Relaxed structures from a DFT study of WF6 adsorbed on fluorinated β-Ga2O3(010), with 2.9 terminal F and 8.7 bridging F per nm²

They can include metastable forms and reference structures, such as a clean host or a free molecule. Learned potentials proposed many of the starting structures, and made any amorphous part.

A slab (F38Ga48O56W), relaxed in r2SCAN+rVV10 with the first 48 atoms held:
143
Lattice="11.595 0 0 -2.9132 11.8541 0 0 0 31" pbc="T T F"
F 0.421 1.846 5.002
F 6.207 1.847 5.006
F 2.45 10.017 5.001
F 8.243 10.016 5
F 1.438 5.93 5.186
F 7.235 5.929 5.186
F 4.337 5.929 5.371
F 10.134 5.93 5.371
Ga 0.072 5.023 6.224
Ga 5.868 5.022 6.224
Ga 2.802 6.839 6.224
Ga 8.6 6.838 6.224
F 1.545 0.019 6.572
F 7.342 0.02 6.572
Ga 1.179 1.976 6.566
Ga 6.975 1.976 6.567
O 1.456 3.825 6.609
F 4.438 3.794 6.647
O 7.253 3.825 6.608
F 10.237 3.793 6.646
O 1.418 8.035 6.608
O 7.216 8.034 6.609
F -1.565 8.067 6.646
F 4.232 8.066 6.645
Ga 1.692 9.885 6.566
Ga 7.489 9.884 6.566
F 1.327 11.842 6.574
F 7.125 11.844 6.573
O 0.003 5.939 7.832
O 2.871 5.923 7.832
O 5.801 5.938 7.832
O 8.669 5.922 7.832
O 2.711 2.022 7.922
O 8.508 2.022 7.923
Ga 2.882 4.02 7.894
Ga 8.68 4.019 7.893
Ga -0.009 7.841 7.893
Ga 5.79 7.84 7.894
O 0.161 9.838 7.921
O 5.959 9.839 7.92
Ga 4.268 1.071 8.055
Ga 10.066 1.071 8.054
O 0.104 1.823 8.086
O 5.9 1.823 8.087
O 2.77 10.037 8.085
O 8.567 10.038 8.085
Ga -1.396 10.79 8.053
Ga 4.402 10.79 8.053
Ga -0.037 4.849 9.322
Ga 5.765 4.849 9.324
Ga 2.904 7.011 9.32
Ga 8.706 7.012 9.319
O 4.158 3.972 9.377
O 9.955 3.965 9.374
O -1.284 7.891 9.374
O 4.511 7.888 9.369
O 7.334 3.843 9.472
O 1.538 3.852 9.468
O 1.336 8.015 9.47
O 7.131 8.011 9.466
O 4.263 0.063 9.588
O 10.06 0.062 9.585
Ga 7.137 1.849 9.568
Ga 1.342 1.86 9.559
Ga 1.54 10.006 9.564
Ga 7.325 10.005 9.557
O -1.392 11.802 9.586
O 4.403 11.79 9.604
Ga 2.982 4.082 10.89
Ga 8.778 4.069 10.891
O 0.064 5.873 10.862
O 5.866 5.87 10.868
O 2.806 5.995 10.864
O 8.608 5.982 10.854
Ga -0.109 7.787 10.89
Ga 5.681 7.785 10.879
O 2.79 2.091 10.983
O 8.582 2.083 10.992
O 0.082 9.778 10.979
O 5.877 9.776 10.976
Ga 4.36 1.086 11.129
Ga 10.158 1.089 11.122
O 0.167 1.968 11.073
O 5.972 1.951 11.09
O 2.705 9.902 11.085
O 8.5 9.899 11.072
Ga -1.49 10.779 11.126
Ga 4.309 10.79 11.174
O 4.216 4.127 12.375
O 10.011 4.124 12.371
Ga 0.054 4.863 12.396
Ga 5.85 4.869 12.407
Ga 2.817 7.012 12.397
Ga 8.628 6.987 12.386
O 4.467 7.719 12.374
O -1.347 7.751 12.366
O 1.604 3.901 12.521
O 7.4 3.917 12.545
O 7.074 7.939 12.508
O 1.254 7.952 12.531
Ga 7.219 9.957 12.544
O 1.45 0.014 12.615
O 4.304 0.005 12.618
O 10.126 0.001 12.61
Ga 1.443 1.912 12.554
Ga 7.234 1.896 12.585
Ga 1.417 9.959 12.558
O 4.332 11.849 12.693
O 8.67 2.119 13.845
F -0.114 2.151 13.807
F 5.669 2.164 13.804
F 2.707 5.891 13.847
F 2.93 9.744 13.796
O 5.769 9.737 13.786
F 8.763 9.722 13.802
O -0.018 9.757 13.835
O 2.862 2.113 13.855
Ga 3.124 3.955 13.878
Ga 8.931 3.964 13.886
F 0.06 5.94 13.88
F 8.558 5.928 13.881
F 5.848 5.96 13.92
Ga -0.269 7.908 13.884
Ga 5.613 7.895 13.852
Ga 4.246 0.912 14.232
Ga 10.058 0.919 14.215
Ga -1.397 10.952 14.225
Ga 4.396 10.908 14.334
F 0.009 0.009 15.074
F 5.73 0.045 15.104
F 4.102 7.668 15.112
F 2.87 0.004 15.267
F 8.761 0.011 15.257
F 9.65 4.116 15.468
F 3.854 4.159 15.455
F -0.983 7.77 15.47
F 6.299 7.996 15.731
F 4.402 9.899 16.113
F 5.031 6.363 16.99
W 4.714 8.149 16.979
F 2.89 8.277 17.052
F 6.005 9.19 17.749
F 4.414 7.844 18.766

A slab (F38Ga48O56W), relaxed in r2SCAN+rVV10 with the first 48 atoms held:
143
Lattice="11.595 0 0 -2.9132 11.8541 0 0 0 31" pbc="T T F"
F 0.421 1.846 5.002
F 6.207 1.847 5.006
F 2.45 10.017 5.001
F 8.243 10.016 5
F 1.438 5.93 5.186
F 7.235 5.929 5.186
F 4.337 5.929 5.371
F 10.134 5.93 5.371
Ga 0.072 5.023 6.224
Ga 5.868 5.022 6.224
Ga 2.802 6.839 6.224
Ga 8.6 6.838 6.224
F 1.545 0.019 6.572
F 7.342 0.02 6.572
Ga 1.179 1.976 6.566
Ga 6.975 1.976 6.567
O 1.456 3.825 6.609
F 4.438 3.794 6.647
O 7.253 3.825 6.608
F 10.237 3.793 6.646
O 1.418 8.035 6.608
O 7.216 8.034 6.609
F -1.565 8.067 6.646
F 4.232 8.066 6.645
Ga 1.692 9.885 6.566
Ga 7.489 9.884 6.566
F 1.327 11.842 6.574
F 7.125 11.844 6.573
O 0.003 5.939 7.832
O 2.871 5.923 7.832
O 5.801 5.938 7.832
O 8.669 5.922 7.832
O 2.711 2.022 7.922
O 8.508 2.022 7.923
Ga 2.882 4.02 7.894
Ga 8.68 4.019 7.893
Ga -0.009 7.841 7.893
Ga 5.79 7.84 7.894
O 0.161 9.838 7.921
O 5.959 9.839 7.92
Ga 4.268 1.071 8.055
Ga 10.066 1.071 8.054
O 0.104 1.823 8.086
O 5.9 1.823 8.087
O 2.77 10.037 8.085
O 8.567 10.038 8.085
Ga -1.396 10.79 8.053
Ga 4.402 10.79 8.053
Ga 5.769 4.847 9.318
Ga -0.035 4.852 9.323
Ga 2.905 7.015 9.321
Ga 8.708 7.01 9.324
O 4.161 3.971 9.367
O 9.957 3.972 9.376
O -1.283 7.894 9.376
O 4.512 7.892 9.373
O 1.539 3.848 9.467
O 7.339 3.847 9.468
O 1.336 8.02 9.475
O 7.134 8.01 9.467
O 4.26 0.071 9.605
O 10.067 0.058 9.587
Ga 1.344 1.854 9.562
Ga 7.14 1.853 9.556
Ga 1.529 10.014 9.568
Ga 7.332 10.001 9.561
O -1.393 11.799 9.588
O 4.415 11.795 9.584
Ga 2.984 4.077 10.867
Ga 8.785 4.074 10.896
O 0.062 5.879 10.861
O 5.863 5.87 10.859
O 2.807 5.991 10.865
O 8.605 5.989 10.864
Ga -0.113 7.795 10.897
Ga 5.688 7.781 10.887
O 2.796 2.088 11.001
O 8.596 2.083 10.974
O 0.083 9.782 10.996
O 5.884 9.768 10.983
Ga 10.164 1.078 11.129
O 5.974 1.948 11.062
O 0.171 1.966 11.078
O 2.689 9.925 11.091
O 8.505 9.893 11.079
Ga -1.49 10.782 11.133
Ga 4.312 10.772 11.124
Ga 4.369 1.071 11.176
O 4.231 4.122 12.351
O 10.005 4.123 12.387
Ga 0.034 4.877 12.397
Ga 5.872 4.86 12.39
Ga 2.807 7.005 12.397
Ga 8.611 6.989 12.404
O -1.349 7.732 12.376
O 4.443 7.739 12.361
Ga 7.256 1.895 12.541
O 1.6 3.93 12.502
O 7.419 3.908 12.514
O 7.055 7.944 12.53
O 1.257 7.951 12.541
O 1.461 0.019 12.621
Ga 1.442 1.916 12.561
Ga 7.231 9.944 12.56
Ga 1.432 9.979 12.593
O 7.227 11.845 12.619
O 4.376 11.85 12.609
O 4.309 0.031 12.709
F 5.686 2.117 13.687
O 8.674 2.099 13.832
F -0.108 2.152 13.805
Ga 3.107 3.971 13.804
F 2.996 9.696 13.781
F 8.786 9.718 13.806
O 2.834 2.163 13.892
Ga 8.904 3.949 13.904
F 0.109 5.941 13.889
F 2.789 5.884 13.892
F 5.873 5.946 13.87
F 8.557 5.915 13.891
Ga -0.271 7.904 13.89
Ga 5.52 7.903 13.877
O -0.005 9.748 13.853
O 5.813 9.742 13.855
Ga 10.064 0.913 14.225
Ga 4.438 10.945 14.227
Ga -1.384 10.954 14.228
Ga 4.269 0.974 14.355
F 0.002 0.009 15.076
F 2.994 11.811 15.079
F 2.848 0.002 15.273
F 5.834 11.848 15.267
F 4.062 4.244 15.379
F 4.712 7.747 15.418
F 6.52 3.721 15.514
F 9.678 4.088 15.463
F -1.01 7.749 15.463
F 4.569 1.951 16.019
F 5.504 5.388 16.917
W 5.338 3.569 16.957
F 6.485 2.196 17.373
F 3.654 3.442 17.662
F 5.801 3.929 18.698
